Relaxed structures: La3Sb on amorphous ZrO2

The learned potential PET-MAD made the oxide and the electrode by melting and quenching. DFT then relaxed the atoms toward forces of 0.1 eV/Å.

A periodic stack of oxide and electrode (La26O84Sb9Zr42), relaxed in r2SCAN:
161
Lattice="10.5 0 0 0 10.5 0 0 0 26.3025" pbc="T T T"
Zr 3.272 2.252 0.098
Zr 3.665 9.255 0.087
Zr 1.113 5.714 0.36
O 8.193 7.312 0.712
Zr 9.439 9.122 0.711
Zr 10.037 2.098 0.941
Zr 6.793 0.831 0.977
O 5.192 2.423 1.2
O 0.448 3.976 1.208
O 5.04 7.886 1.152
O 3.406 0.378 1.285
O 0.226 7.441 1.319
O 0.156 0.148 1.514
O 7.945 2.576 1.47
O 4.789 5.41 1.74
O 7.665 9.553 1.738
Zr 6.458 4.042 1.761
O 2.574 2.574 2.104
O 2.659 8.603 2.068
O 2.034 5.751 2.345
Zr 7.005 7.631 2.262
Zr 1.862 10.384 2.647
O 7.534 5.525 2.714
Zr 3.817 6.98 2.724
O 5.853 0.63 2.827
Zr 1.32 3.858 3.135
Zr 4.268 2.033 3.237
O 10.441 2.324 3.225
Zr 0.717 7.206 3.339
O 8.697 7.66 3.648
O 5.726 3.495 3.703
O 5.554 7.193 3.745
O 0.539 9.241 3.734
O 10.467 5.313 3.898
O 8.646 0.281 4.045
O 2.912 0.645 4.162
O 2.914 3.618 4.426
O 2.516 7.272 4.359
Zr 8.518 5.652 4.459
Zr 6.635 0.15 4.633
O 8.296 3.694 4.952
O 5.017 9.38 4.968
Zr 9.45 1.976 5.057
Zr 9.465 9.134 5.115
O 5.056 1.577 5.183
O 0.068 7.422 5.549
Zr 6.226 3.247 5.758
O 7.511 9.043 5.827
O 7.487 1.572 5.925
O 7.118 5.997 5.926
Zr 5.671 7.6 5.87
O 0.655 2.622 6.088
Zr 3.829 10.483 6.194
O 9.773 0.238 6.378
Zr 2.576 3.538 6.397
O 4.002 6.699 6.378
Zr 2.036 7.403 6.4
O 2.086 9.428 6.731
O 4.631 3.841 6.937
O 1.785 5.328 7.014
O 3.017 1.657 7.181
La 7.679 0.112 7.861
La 0.917 0.871 7.883
La 7.584 6.199 8.331
Sb 5.146 8.909 8.499
La 3.973 5.769 8.672
La 0.232 5.346 8.84
Sb 8.085 3.111 9.024
La 4.616 1.877 9.058
Sb 9.702 8.51 9.535
La 2.518 8.796 10.21
La 9.21 0.85 11.258
La 6.762 7.973 11.275
La 1.907 3.979 11.513
La 5.883 3.906 11.578
Sb 5.9 0.423 12.058
Sb 3.875 6.538 12.209
La 9.156 4.213 12.294
La 2.904 1.361 12.508
La 0.09 7.416 12.601
La 6.7 6.077 14.246
La 6.783 2.454 14.485
La 3.977 8.902 14.535
La 7.853 9.532 14.491
La 0.527 0.954 14.645
La 2.438 4.64 14.584
Sb 0.459 8.313 15.621
Sb 3.59 1.725 15.753
La 9.01 5.511 16.34
Sb 8.862 1.72 16.895
Sb 6.354 7.691 17.036
La 5.134 4.386 17.33
La 5.914 0.633 17.772
La 2.044 6.858 17.879
La 1.233 3.012 18.001
O 5.369 2.618 18.909
La 9.341 9.176 18.901
O 4.999 5.149 19.628
O 0.354 7.485 19.648
O 1.696 10.072 19.672
O 4.91 10.242 19.726
O 1.875 5.147 19.764
Zr 6.904 6.721 19.788
O 2.993 7.734 19.814
Zr 9.923 5.665 19.86
O 10.214 3.252 20.019
O 7.955 4.896 19.972
O 2.74 2.387 20.136
O 7.518 1.267 20.246
O 7.333 8.738 20.297
Zr 3.207 0.473 20.566
Zr 4.856 3.205 20.715
Zr 8.286 3.022 20.83
Zr 3.697 6.22 20.833
Zr 1.406 8.607 21.08
O 9.966 9.522 21.105
Zr 6.435 10.316 21.128
Zr 1.391 3.724 21.155
O 5.564 6.861 21.463
O 4.871 1.374 21.808
O 6.47 3.581 21.917
O 3.385 4.345 21.851
O 10.485 5.119 21.894
O 2.329 10.311 22.281
O 2.906 7.353 22.359
O 9.034 2.848 22.697
O 5.369 9.559 22.796
Zr 9.239 9.157 22.921
O 7.655 0.214 22.965
O 0.488 8.04 22.955
O 1.356 2.921 23.146
O 7.696 7.822 23.179
Zr 5.604 7.645 23.325
O 10.276 0.271 23.732
Zr 10.056 4.452 23.834
O 8.076 5.113 23.825
Zr 5.398 0.804 24.018
Zr 2.988 4.031 23.982
O 4.748 5.414 23.995
Zr 1.717 0.868 24.149
O 4.608 2.752 24.142
Zr 6.333 4.017 24.057
Zr 2.068 7.604 24.192
Zr 8.764 1.487 24.255
O 1.506 5.512 24.358
O 4.092 8.086 24.656
O 6.875 2.106 24.788
O 3.6 0.561 24.966
Zr 8.256 6.867 25.044
O 9.325 8.636 25.08
O 6.281 7.062 25.186
O 9.677 3.001 25.272
O 1.828 9.318 25.272
O 9.912 5.76 25.501
O 5.756 10.317 25.869
O 1.274 1.656 26.02
O 3.142 4.336 26.058
O 6.304 4.603 26.071
Zr 4.69 6.088 26.076
O 8.725 0.609 26.219
O 2.724 6.95 26.25

A periodic stack of oxide and electrode (La26O84Sb9Zr42), relaxed in r2SCAN:
161
Lattice="10.5 0 0 0 10.5 0 0 0 26.1999" pbc="T T T"
O 8.014 7.112 0.041
Zr 7.025 1.023 0.291
Zr 6.787 5.428 0.435
Zr 1.791 3.001 0.583
O 2.398 1.087 1.002
Zr 9.117 3.264 1.127
O 5.151 0.999 1.167
O 3.054 6.757 1.249
Zr 8.939 8.731 1.172
O 0.344 4.58 1.273
O 0.148 2.058 1.543
O 0.02 7.135 1.541
Zr 1.968 8.506 1.665
O 8.194 0.137 1.94
O 7.386 2.534 1.947
O 0.228 9.639 1.883
O 8.296 5.038 2.019
O 3.118 3.473 2.053
O 5.624 5.015 2.103
O 3.468 9.763 2.326
O 7.951 7.9 2.621
Zr 3.756 1.451 2.713
Zr 3.63 5.397 2.761
Zr 0.088 0.723 3.148
Zr 10.199 5.71 3.061
O 5.395 2.422 3.542
Zr 7.183 0.966 3.57
Zr 6.972 4.181 3.58
O 2.123 8.142 3.637
O 5.896 9.793 3.611
O 1.866 1.453 3.712
O 4.505 6.943 3.758
O 9.152 1.827 3.923
O 1.574 5.452 3.863
Zr 4.03 8.999 4.233
O 9.117 4.493 4.434
Zr 7.1 8.25 4.386
O 10.021 7.118 4.451
O 8.156 10.041 4.747
O 3.963 0.71 4.76
O 3.706 4.356 4.761
O 7.033 6.028 4.774
O 7.138 2.543 5.13
O 0.389 10.323 5.086
Zr 1.421 7.404 5.391
Zr 5.045 2.775 5.645
Zr 5.027 5.925 5.626
Zr 2.129 0.808 5.723
O 5.373 8.164 5.733
O 0.642 2.653 5.823
Zr 1.933 4.259 5.854
O 2.809 9.246 5.913
Zr 9.117 2.611 5.952
Zr 8.889 5.997 6.033
O 8.181 7.943 6.067
O 2.944 6.403 6.301
O 0.401 5.607 6.427
Zr 9.415 9.542 6.36
O 3.048 2.544 6.558
O 5.458 4.375 6.877
O 0.359 8.192 6.889
O 8.443 4.208 7.004
O 9.142 0.933 7.141
La 4.391 8.701 7.842
Sb 5.813 1.254 8.303
La 0.921 6.45 8.62
La 6.894 4.421 8.754
Sb 8.216 7.584 8.926
La 2.804 2.813 8.962
Sb 1.812 10.157 9.285
La 8.747 0.427 9.526
Sb 3.852 5.766 10.068
Sb 10.183 3.696 10.243
La 4.716 0.487 11.286
La 6.121 7.546 11.352
La 9.262 6.682 11.937
La 2.275 8.109 11.903
La 0.994 1.189 12.09
La 5.109 3.896 12.547
La 1.954 4.121 12.817
La 8.822 3.319 13.129
La 8.596 9.698 13.076
Sb 5.071 9.165 13.915
La 6.917 6.227 14.693
La 2.194 0.321 14.765
La 10.331 6.556 14.922
La 6.778 1.489 15.145
La 3.433 6.443 15.276
Sb 4.001 3.131 15.501
Sb 9.277 9.494 16.16
Sb 8.529 3.919 16.51
La 1.209 3.606 17.016
La 6.079 8.798 16.998
La 1.857 8.459 17.654
La 5.575 4.571 18.105
La 9.085 6.935 18.394
O 6.429 10.245 18.759
La 8.644 0.81 18.908
La 4.075 0.408 19.199
O 0.792 4.351 19.168
O 3.593 4.043 19.334
Zr 2.382 5.635 19.73
O 5.977 3.051 19.915
O 8.885 8.915 20.009
O 8.806 2.842 20.162
O 1.744 7.542 20.214
Zr 6.821 8.947 20.456
Zr 0.395 9.159 20.501
O 9.523 6.039 20.627
O 2.618 1.534 20.755
Zr 10.197 4.124 20.86
O 7.521 0.544 21.041
Zr 4.114 2.989 21
O 4.082 6.332 21.017
O 10.301 0.533 21.132
O 4.782 9.544 21.187
O 6.961 7.026 21.267
Zr 7.218 2.686 21.504
O 1.571 5.084 21.573
Zr 3.235 8.154 21.614
O 1.782 9.607 22.062
O 5.323 1.678 22.321
O 5.675 4.077 22.367
O 8.447 4.305 22.358
Zr 8.807 6.596 22.44
Zr 1.642 1.276 22.479
O 0.338 3.007 22.536
Zr 5.527 6.116 22.479
Zr 8.855 10.473 22.566
O 9.818 8.431 22.652
O 2.98 3.026 22.904
O 8.26 1.834 23.174
Zr 5.175 10.311 23.177
O 4.757 7.858 23.307
O 7.072 9.472 23.251
O 2.221 7.456 23.427
Zr 1.809 4.693 23.531
O 10.216 5.597 23.737
O 7.21 6.542 23.746
O 0.157 0.325 23.797
O 3.154 0.363 23.82
O 3.89 5.299 23.953
Zr 9.321 3.353 24.064
Zr 0.982 8.974 24.086
Zr 4.844 3.126 24.174
O 5.638 1.271 24.828
Zr 6.69 8.176 24.948
O 0.704 3.394 25.009
Zr 3.478 7.034 25.196
O 5.037 9.39 25.233
O 6.127 4.011 25.403
O 1.798 5.785 25.397
O 10.283 8.107 25.412
O 3.397 2.629 25.503
O 8.558 2.122 25.732
O 8.776 4.627 25.716
Zr 3.765 0.443 25.849
O 2.432 8.933 25.786
Zr 10.321 6.069 25.889
O 5.409 6.778 25.892
O 7.735 9.689 25.891

A periodic stack of oxide and electrode (La26O84Sb9Zr42), relaxed in r2SCAN:
161
Lattice="10.5 0 0 0 10.5 0 0 0 25.9169" pbc="T T T"
Zr 3.822 4.084 0.126
Zr 7.576 2.354 0.287
O 9.349 3.478 0.431
O 1.462 8.32 0.386
O 9.376 8.73 0.445
O 0.668 0.952 0.88
O 8.463 0.619 0.975
O 3.127 0.007 1.148
O 7.754 5.879 1.106
O 5.924 0.372 1.22
O 3.4 5.725 1.375
Zr 5.524 6.68 1.418
O 0.022 6.02 1.501
O 1.379 3.52 1.634
O 4.418 8.339 1.667
O 6.968 8.393 1.771
O 4.043 3.115 2.029
Zr 8.935 7.452 1.993
Zr 2.476 8.753 2.083
Zr 2.352 1.71 2.159
O 7.213 3.252 2.172
Zr 9.154 4.305 2.348
Zr 9.83 0.382 2.443
Zr 1.856 5.226 2.694
O 9.76 2.414 2.987
Zr 5.544 9.739 3.009
Zr 5.593 2.504 3.225
O 5.648 6.091 3.241
O 9.773 8.843 3.227
O 1.487 10.307 3.22
O 1.92 7.224 3.343
O 4.144 0.919 3.382
O 8.447 6.029 3.651
O 6.609 0.839 3.936
O 0.149 4.613 4
O 3.89 9.015 4.09
O 2.106 2.285 4.196
O 2.95 5.08 4.37
O 9.284 0.49 4.537
O 6.789 8.869 4.524
Zr 6.687 6.854 4.723
Zr 2.846 0.202 4.939
O 5.41 3.455 4.945
Zr 0.072 2.383 4.961
Zr 3.043 7.041 5.204
Zr 10.464 9.259 5.187
Zr 9.498 5.418 5.561
O 8.87 3.392 5.691
O 9.643 7.498 5.697
O 1.904 8.726 5.738
Zr 7.54 10.497 5.662
O 0.95 0.599 5.847
O 4.951 6.957 5.782
Zr 3.198 3.577 5.875
O 7.443 5.653 6.165
O 3.583 1.465 6.349
Zr 6.841 3.604 6.428
O 1.227 3.254 6.535
O 7.006 1.578 6.776
O 9.142 9.787 6.797
O 2.82 5.741 6.859
O 10.158 5.668 7.431
La 4.943 6.059 8.027
La 1.463 1.172 8.092
La 9.256 7.718 8.122
La 4.788 1.799 8.419
Sb 6.085 9.08 8.395
La 1.373 4.758 8.597
La 8.162 1.021 8.966
Sb 7.341 4.271 9.369
Sb 1.36 7.554 10.456
La 4.121 9.709 10.931
Sb 2.482 2.283 11.029
La 7.165 7.449 11.158
La 0.052 10.389 11.438
La 9.744 3.111 11.471
La 5.479 3.364 11.94
Sb 7.167 0.599 12.134
La 3.021 5.316 12.357
La 10.037 6.228 13.047
La 2.2 8.211 13.669
La 1.637 1.741 14.236
La 5.962 6.602 14.388
La 8.853 9.358 14.417
La 8.024 2.834 14.74
La 4.931 0.118 14.803
Sb 4.54 3.506 15.117
Sb 8.784 6.455 16.195
La 2.007 5.461 16.327
Sb 9.849 0.905 16.746
Sb 4.093 8.04 16.777
La 7.118 9.444 17.086
La 1.02 8.771 17.532
La 2.662 2.206 18.089
La 9.468 3.772 18.079
La 6.03 5.611 18.053
O 3.472 4.575 18.618
O 1.237 6.406 18.595
O 2.028 0.023 19.144
O 7.228 3.858 19.207
Zr 3.222 6.698 19.431
Zr 4.041 9.871 19.396
O 6.288 9.868 19.409
O 4.52 1.856 19.497
O 0.536 2.591 19.487
O 10.084 8.709 19.498
Zr 10.466 0.387 19.738
La 6.855 1.578 19.949
O 7.141 6.726 20.052
O 9.568 4.905 20.165
O 4.485 8.091 20.249
Zr 7.981 8.689 20.193
Zr 0.175 6.708 20.346
Zr 4.391 3.985 20.399
O 8.749 0.026 21.014
O 1.823 7.714 21.026
Zr 7.586 4.785 21.069
Zr 0.218 3.338 21.359
O 2.789 3.082 21.488
Zr 5.514 6.831 21.53
O 9.206 7.431 21.539
O 6.032 3.364 21.625
O 3.721 5.637 21.557
O 3.55 10.28 21.586
O 0.497 1.176 21.699
O 0.961 5.218 21.733
O 8.75 2.936 21.822
O 6.823 8.618 22.081
O 6.584 0.92 22.26
Zr 2.41 1.282 22.534
O 7.18 5.944 22.839
Zr 2.303 8.38 22.836
Zr 5.286 9.848 22.814
Zr 8.694 1.037 22.885
O 4.282 8.057 22.947
Zr 2.492 4.737 23.086
O 1.206 3.029 23.406
Zr 8.651 7.765 23.406
Zr 5.862 2.594 23.522
O 4.29 1.194 23.644
O 4.195 3.96 23.897
O 2.252 6.652 23.886
O 0.265 8.195 23.879
O 1.9 10.21 23.859
O 8.697 9.701 24.073
O 10.023 1.366 24.488
O 7.408 3.622 24.468
O 7.184 1.101 24.632
O 9.421 6.118 24.561
O 5.409 9.672 24.845
O 7.188 7.671 24.948
Zr 7.417 5.562 24.988
Zr 0.151 9.954 25.137
O 1.743 4.698 25.228
Zr 0.752 6.615 25.348
Zr 0.715 2.771 25.523
Zr 4.406 0.753 25.751
O 2.766 2.215 25.772
O 5.415 2.59 25.763
O 5.483 5.384 25.773
Zr 7.302 9.602 25.842

A periodic stack of oxide and electrode (La26O84Sb9Zr42), relaxed in r2SCAN:
161
Lattice="10.5 0 0 0 10.5 0 0 0 25.7026" pbc="T T T"
Zr 6.837 8.825 0.022
Zr 2.861 9.494 0.012
Zr 7.338 5.472 0.138
O 5.624 4.143 0.214
Zr 6.559 2.246 0.441
O 8.277 3.321 0.381
O 1.766 6.05 0.385
O 7.368 0.242 0.607
Zr 3.852 5.837 0.574
O 8.127 7.462 1.039
O 9.997 1.611 1.229
O 3.392 7.909 1.196
O 2.196 0.265 1.381
O 4.919 1.577 1.516
O 0.118 4.058 1.451
O 10.014 9.496 1.537
O 3.08 4.335 1.897
O 5.794 9 1.909
O 0.041 6.998 2.017
O 7.805 4.971 2.125
O 5.206 6.199 2.092
Zr 1.274 5.439 2.377
Zr 0.642 0.528 2.618
O 7.273 2.137 2.552
Zr 8.997 3.234 2.558
Zr 6.375 0.219 2.838
Zr 3.826 2.631 2.809
Zr 4.378 8.012 3.029
Zr 9.175 8.182 3.047
Zr 6.408 5.427 3.475
O 2.07 2.003 3.629
O 8.076 9.916 3.556
O 2.494 6.526 3.843
O 9.914 1.796 3.864
O 10.462 4.458 3.901
O 2.979 9.241 3.926
O 4.929 3.981 3.983
O 5.023 1.333 4.107
O 7.718 6.967 4.058
O 0.181 9.604 4.101
O 7.698 4.112 4.576
O 5.145 6.798 4.639
O 10.209 7.173 4.678
Zr 1.558 8.133 5.004
Zr 0.817 2.922 5.227
Zr 9.078 5.58 5.305
Zr 9.138 0.17 5.357
Zr 4 10.413 5.431
Zr 6.147 2.783 5.467
Zr 3.739 5.527 5.672
O 7.708 1.551 5.947
Zr 6.55 7.828 5.901
O 2.356 4.019 6.059
O 7.922 9.268 6.216
O 0.057 1.439 6.358
O 2.356 9.464 6.43
O 10.095 4.242 6.516
O 2.324 6.844 6.504
O 5.027 1.417 6.621
O 5.182 4.258 6.57
O 7.658 6.182 6.607
O 5.104 9.182 6.6
La 6.699 0.097 7.837
La 8.902 2.633 7.912
La 3.657 2.766 7.904
La 1.03 5.52 7.988
La 0.908 10.436 7.998
La 3.748 8.039 8.21
La 6.324 5.397 8.392
Sb 9.903 7.813 9.515
Sb 1.032 2.843 9.93
La 9.271 0.61 10.835
La 3.437 0.633 10.894
La 6.2 2.057 11.198
La 7.22 8.759 11.167
Sb 4.252 7.855 11.412
La 9.446 4.938 11.509
La 3.032 4.812 11.583
La 1.13 8.208 12.354
La 0.987 1.471 12.934
Sb 8.418 2.701 13.59
La 5.901 6.239 13.877
Sb 8.964 7.262 13.984
La 4.874 2.777 14.055
La 3.993 9.882 14.157
La 7.602 10.123 14.175
La 0.292 4.774 14.608
Sb 2.747 7.008 15.164
Sb 2.157 1.893 15.85
La 0.816 9.464 16.505
Sb 6.1 4.516 16.658
Sb 8.077 9.67 17.197
La 5.039 1.265 17.407
La 9.007 2.417 17.361
La 2.867 4.722 17.514
La 8.825 6.309 17.642
La 4.855 7.935 17.725
O 2.965 6.612 18.865
O 0.464 9.523 18.872
O 7.003 2.15 19.03
O 5.495 10.072 19.008
O 3.543 1.325 19.223
O 10.396 2.28 19.272
O 0.001 6.329 19.305
O 7.26 6.04 19.48
Zr 1.435 7.847 19.611
O 2.005 4.158 19.704
O 4.65 4.259 19.746
Zr 7.35 0.272 19.779
Zr 6.84 4.017 19.817
Zr 10.449 4.258 20.018
O 4.93 7.772 20.126
Zr 0.259 0.535 20.355
Zr 4.007 9.989 20.406
Zr 3.304 2.807 20.525
O 7.814 9.002 20.694
Zr 3.782 5.993 20.76
Zr 6.845 7.277 20.903
O 2.008 9.668 20.877
O 8.559 4.063 21.146
O 8.907 0.979 21.16
O 1.437 1.964 21.488
O 2.075 7.139 21.519
O 3.944 1.214 21.764
O 6.182 3.262 21.757
O 0.447 5.01 21.949
O 6.643 0.468 21.997
O 5.493 6.156 22.05
O 10.342 9.553 22.143
O 3.388 4.16 22.198
O 8.287 7.091 22.322
O 4.357 9.138 22.298
Zr 7.942 2.284 22.504
Zr 8.337 9.54 22.669
Zr 1.609 8.834 22.817
Zr 9.242 5.458 22.968
Zr 5.014 0.428 23.342
Zr 2.04 5.713 23.304
Zr 2.167 2.047 23.401
O 9.297 3.382 23.547
Zr 5.278 3.942 23.497
Zr 4.831 7.493 23.546
O 6.567 8.837 23.595
O 0.338 6.991 23.658
O 2.642 0.002 23.76
O 8.662 0.703 23.822
O 7.111 4.929 23.865
O 6.471 2.102 24.091
O 4.056 2.279 24.123
O 2.883 7.743 24.129
O 1.509 3.857 24.276
O 4.009 5.479 24.28
O 0.601 1.479 24.627
O 8.841 8.809 24.746
O 0.862 9.164 25.03
O 9.333 5.605 25.117
O 4.81 9.758 25.099
Zr 10.322 3.268 25.303
Zr 9.764 0.093 25.444
O 5.783 6.98 25.375
Zr 10.235 7.425 25.675

A periodic stack of oxide and electrode (La26O84Sb9Zr42), relaxed in r2SCAN:
161
Lattice="10.5 0 0 0 10.5 0 0 0 26.1841" pbc="T T T"
Zr 2.178 2.496 0.049
Zr 2.394 8.048 0.192
Zr 10.008 0.12 0.297
Zr 7.72 3.379 0.485
Zr 10.095 5.67 0.513
O 0.742 9.123 0.507
O 3.48 4.114 0.656
O 6.299 10.245 0.869
O 3.667 1.343 0.964
O 0.989 3.962 1.132
O 1.351 6.532 1.079
O 3.935 6.634 1.21
O 8.941 1.761 1.283
O 1.043 1.299 1.408
O 6.22 4.699 1.432
O 6.537 7.612 1.501
O 3.419 9.191 1.488
O 6.41 2.219 1.733
O 8.912 4.45 1.841
O 8.927 9.73 1.929
O 9.426 6.922 2.047
Zr 2.537 5.189 2.127
Zr 7.349 0.474 2.381
Zr 2.714 0.408 2.575
Zr 10.468 2.787 2.645
Zr 7.554 6.072 2.563
Zr 4.785 8.046 2.699
Zr 5.682 3.315 3.291
Zr 9.771 8.433 3.359
O 3.832 4.259 3.508
O 4.131 1.647 3.571
O 1.046 4.42 3.636
O 5.667 6.426 3.563
O 6.277 9.495 3.595
O 0.981 9.662 3.638
O 1.602 1.837 3.713
O 3.143 6.92 3.715
O 7.329 4.401 3.972
O 3.571 9.575 4.028
O 9.346 1.913 4.095
O 6.619 1.511 4.193
O 8.222 7.187 4.19
O 0.483 7.181 4.597
O 8.849 9.73 4.784
Zr 5.053 0.239 4.954
Zr 2.834 2.897 5.046
Zr 4.397 5.899 5.133
Zr 2.131 8.289 5.086
Zr 0.365 0.745 5.238
Zr 7.149 8.434 5.399
O 5.292 3.95 5.536
Zr 0.528 5.324 5.51
Zr 8.13 1.112 5.672
O 2.641 4.798 5.896
O 0.961 2.641 6.021
Zr 7.269 4.742 6.007
O 3.922 1.549 6.141
O 6.254 6.573 6.105
O 1.627 9.839 6.264
O 3.486 7.261 6.448
O 9.236 5.168 6.46
O 6.458 10.464 6.594
O 7.705 2.843 6.709
O 9.71 0.707 7.166
La 5.411 2.289 7.795
La 5.173 8.331 7.766
La 10.008 2.999 7.99
La 2.491 5.733 8.196
La 0.916 9.855 8.426
La 9.217 6.561 8.691
La 7.957 10.207 8.951
Sb 6.129 5.195 9.094
Sb 2.472 2.042 9.338
La 7.691 2.881 11.044
Sb 0.201 4.633 11.012
La 4.468 0.244 11.133
La 1.993 7.631 11.052
La 3.857 4.213 11.315
La 6.19 7.468 11.464
La 0.617 1.312 11.966
La 9.741 7.804 12.133
Sb 7.626 10.403 12.374
La 7.951 4.845 13.95
La 1.617 4.258 14.009
La 2.767 8.066 13.988
Sb 4.799 5.519 14.1
La 5.226 1.936 14.415
La 8.852 1.523 14.953
La 7.062 8.434 15.002
Sb 10.256 6.513 15.251
Sb 4.195 9.328 16.51
Sb 7.046 3.409 16.973
La 1.756 0.916 17.106
Sb 9.399 9.688 17.147
La 4.933 6.009 17.308
La 10.443 3.721 17.743
La 1.306 7.585 17.857
La 8.418 6.455 18.126
La 6.588 0.344 18.202
O 2.311 0.851 19.35
O 2.891 7.828 19.647
O 4.689 5.341 19.652
O 10.429 7.153 19.781
O 1.822 4.782 19.922
O 7.01 7.024 19.995
O 5.057 10.311 19.971
O 7.338 1.208 20.183
O 10.407 2.899 20.202
O 8.447 4.512 20.161
Zr 1.97 2.64 20.318
Zr 3.16 9.745 20.307
Zr 6.503 5.006 20.517
Zr 10.358 5.239 20.706
Zr 3.247 6.15 20.821
O 3.843 2.238 21.203
Zr 8.488 2.49 21.178
O 1.299 9.754 21.302
O 8.578 9.1 21.411
Zr 5.697 1.014 21.547
O 6.355 3.199 21.514
Zr 10.413 8.287 21.555
Zr 6.876 7.815 21.803
O 4.67 7.459 21.936
O 1.581 6.877 22.024
O 9.36 6.54 22.137
O 3.217 4.79 22.366
O 6.788 5.759 22.438
O 3.562 10.019 22.377
O 1.619 1.945 22.47
O 0.483 4.371 22.459
O 6.343 9.745 22.456
O 9.553 1.346 22.624
O 8.528 3.739 23.018
Zr 3.433 2.84 23.163
Zr 8.351 10.203 23.182
Zr 1.592 0.008 23.285
O 10.397 9.364 23.387
O 5.2 1.731 23.456
Zr 6.558 3.352 23.624
Zr 1.746 5.647 23.654
Zr 4.263 8.436 23.703
Zr 10.359 2.922 23.769
O 7.756 7.968 23.751
Zr 8.466 6.004 23.963
O 4.685 4.038 24.424
O 1.808 3.702 24.528
O 2.549 9.153 24.588
O 3.153 1.42 24.72
O 0.048 6.113 24.676
O 3.116 6.698 24.766
O 5.371 9.691 24.864
O 0.503 1.276 24.987
O 6.997 4.764 25.117
O 5.564 7.209 25.051
O 6.864 2.087 25.283
O 8.422 10.034 25.268
O 9.447 3.853 25.47
Zr 5.135 0.975 25.654
Zr 4.993 5.424 25.927
O 8.403 6.759 25.919
Zr 7.025 8.448 25.86

A periodic stack of oxide and electrode (La26O84Sb9Zr42), relaxed in r2SCAN:
161
Lattice="10.5 0 0 0 10.5 0 0 0 26.5377" pbc="T T T"
Zr 0.408 3.576 0.085
Zr 7.894 2.022 0.463
O 7.406 10.212 0.915
O 7.339 4.122 1.04
Zr 9.654 6.953 1
Zr 3.606 3.515 1.103
O 6.051 7.003 1.061
O 4.857 9.233 1.149
O 2.355 0.131 1.197
O 4.903 1.716 1.215
O 9.639 2.92 1.582
O 1.696 3.013 1.667
O 2.439 7.798 1.685
O 4.168 5.291 1.908
O 10.497 10.481 1.983
Zr 4.343 7.472 2.161
O 7.628 1.79 2.472
O 8.718 8.128 2.536
O 9.396 5.623 2.557
Zr 8.486 10.12 2.628
Zr 1.696 9.345 2.765
Zr 8.247 3.94 2.977
Zr 5.618 1.539 3.2
Zr 0.43 1.981 3.245
O 3.908 2.94 3.215
O 5.376 6.853 3.82
O 0.542 7.932 3.807
O 6.799 10.295 3.793
O 6.388 3.394 3.897
Zr 4.641 4.81 3.981
O 3.241 8.624 4.017
O 1.757 0.509 4.075
O 9.672 3.269 4.268
Zr 9.207 6.813 4.277
O 9.421 0.213 4.494
O 4.423 0.689 4.603
O 7.832 5.306 4.675
O 2.937 5.453 4.772
Zr 2.934 2.232 5.078
Zr 1.895 7.125 5.191
O 7.957 8.014 5.363
O 0.161 5.92 5.471
Zr 6.051 7.119 5.712
Zr 7.576 10.179 5.701
O 4.651 3.502 5.782
Zr 3.755 9.585 5.81
Zr 0.474 0.293 5.957
Zr 6.748 3.851 6.039
Zr 0.147 3.737 6.085
O 7.206 1.586 6.204
O 5.761 9.259 6.236
O 3.92 7.449 6.29
O 1.596 8.903 6.27
O 2.659 0.749 6.614
O 2.14 3.482 6.586
O 8.607 3.861 7.112
O 9.181 10.06 7.122
O 0.061 1.947 7.214
O 6.417 5.699 7.166
La 3.799 5.163 7.299
La 8.49 1.669 8.265
La 0.256 8.65 8.421
La 2.056 2.025 8.595
La 7.978 5.293 8.996
Sb 5.451 2.919 9.208
Sb 0.904 5.167 9.187
Sb 3.486 8.18 10.385
Sb 10.218 0.319 10.92
La 3.985 4.97 11.287
La 0.388 7.39 11.53
La 6.487 8.375 11.681
La 7.21 1.964 11.923
La 2.975 0.531 11.986
La 10.461 3.557 12.024
Sb 7.679 5.414 12.294
Sb 4.678 2.781 13.727
La 3.136 8.081 13.703
La 1.822 4.581 14.232
La 10.011 10.39 14.334
La 7.797 2.966 14.697
La 5.861 10.22 14.679
La 9.655 6.44 14.776
La 5.388 5.785 15.141
La 2.92 1.113 15.857
La 10.362 3.176 16.716
La 2.309 7.514 16.775
Sb 8.196 0.415 17.143
Sb 7.856 5.101 17.233
Sb 3.125 4.323 17.551
La 5.937 2.555 18.241
La 9.381 8.018 18.159
La 4.771 9.587 18.188
La 1.785 1.23 19.017
O 1.495 7.326 18.997
La 5.85 6.402 19.328
O 0.26 3.3 19.374
Zr 0.751 5.326 19.387
O 9.711 6.476 20.033
O 7.766 8.394 19.976
O 3.048 9.738 19.978
O 5.493 3.956 20.096
Zr 7.722 0.001 20.201
O 5.666 0.294 20.198
O 7.809 2.167 20.206
O 9.806 0.13 20.492
Zr 2.82 7.612 20.491
O 3.256 2.284 20.841
Zr 9.839 2.333 20.893
O 2.003 5.473 20.937
Zr 3.674 4.24 21.229
O 4.403 6.34 21.235
Zr 3.982 0.456 21.413
Zr 7.062 3.664 21.439
O 7.071 5.701 21.443
Zr 8.568 7.154 21.542
O 9.199 4.109 21.769
O 1.783 8.557 22.035
Zr 0.459 10.198 22.158
O 7.801 0.172 22.385
O 9.616 8.593 22.439
O 4.374 9.124 22.532
O 6.75 7.913 22.559
O 5.319 4.111 22.658
O 2.35 0.472 22.908
O 5.266 1.174 22.908
O 10.344 1.708 22.875
O 7.629 2.737 23.209
O 2.845 3.927 23.192
Zr 5.658 6.306 23.165
Zr 6.225 9.749 23.347
O 9.107 6.356 23.487
Zr 8.995 4.342 23.828
O 3.593 6.632 23.821
Zr 2.804 8.58 23.803
Zr 1.978 2.216 23.891
Zr 8.711 1.012 24.206
O 0.549 4.069 24.2
Zr 5.521 2.759 24.309
O 10.46 10.057 24.266
O 7.006 4.928 24.401
O 1.152 7.33 24.366
Zr 1.993 5.481 24.508
Zr 9.596 8.092 24.514
O 7.851 9.388 24.718
O 5.814 7.104 25.028
O 3.76 1.86 25.088
O 5.235 9.723 25.168
O 6.826 1.56 25.295
O 2.471 9.725 25.41
O 9.034 3.102 25.475
O 1.146 1.856 25.649
O 5.04 4.022 25.967
O 9.309 0.781 26.199
O 2.4 4.441 26.158
O 8.215 7.111 26.187
Zr 6.425 5.46 26.308
O 0.002 5.544 26.403
Zr 6.547 8.664 26.419
Zr 0.669 10.428 26.411
Zr 3.978 0.206 26.512
O 10.416 8.518 26.471
